Relaxed surfaces of HgK2Te2O6 (P-1)

Miller indices refer to the conventional cell with roughly a = 5.8 Å, b = 5.8 Å, c = 7.3 Å, alpha = 114.9°, beta = 114.9°, gamma = 62.2°. A slab's termination, or an adsorbate's site, needn't be the most stable one. Unless it was free, the lattice is the bulk crystal's, which may come from another functional.

A (11-1) slab (3 Hg, 6 K, 18 O and 6 Te atoms), relaxed in r2SCAN with the first 11 atoms held:
33
Lattice="6.1729 0 0 3.0241 6.6198 0 0 0 29.0899" pbc="T T F"
Te 3.054 2.438 12.705
O 7.609 3.342 12.779
O 5.662 0.371 13.292
O 4.238 3.609 13.511
K 6.144 5.517 13.648
Hg 6.146 2.041 14.545
K 3 5.186 15.442
O 1.881 0.474 15.579
O 6.631 3.712 15.797
O 4.684 0.74 16.311
Te 3.065 1.644 16.385
Te 6.645 1.914 7.538
O 1.433 0.467 8.343
O 7.542 3.318 8.29
O 5.096 2.003 8.56
K 3.386 4.64 9.019
Hg 3.168 0.955 9.532
K 6.167 4.013 10.643
O 7.755 6.207 10.672
O 3.566 2.707 10.911
O 4.42 6.073 11.286
Te 6.125 0.594 11.436
Te 6.167 3.489 17.654
O 4.724 4.629 17.803
O 2.553 1.376 18.179
K 6.125 0.069 18.447
O 7.562 4.496 18.418
Hg 2.952 3.128 19.558
K 5.758 6.062 20.071
O 1.023 2.079 20.53
O 4.687 3.615 20.747
O 4.75 0.765 20.8
Te 5.648 2.169 21.552
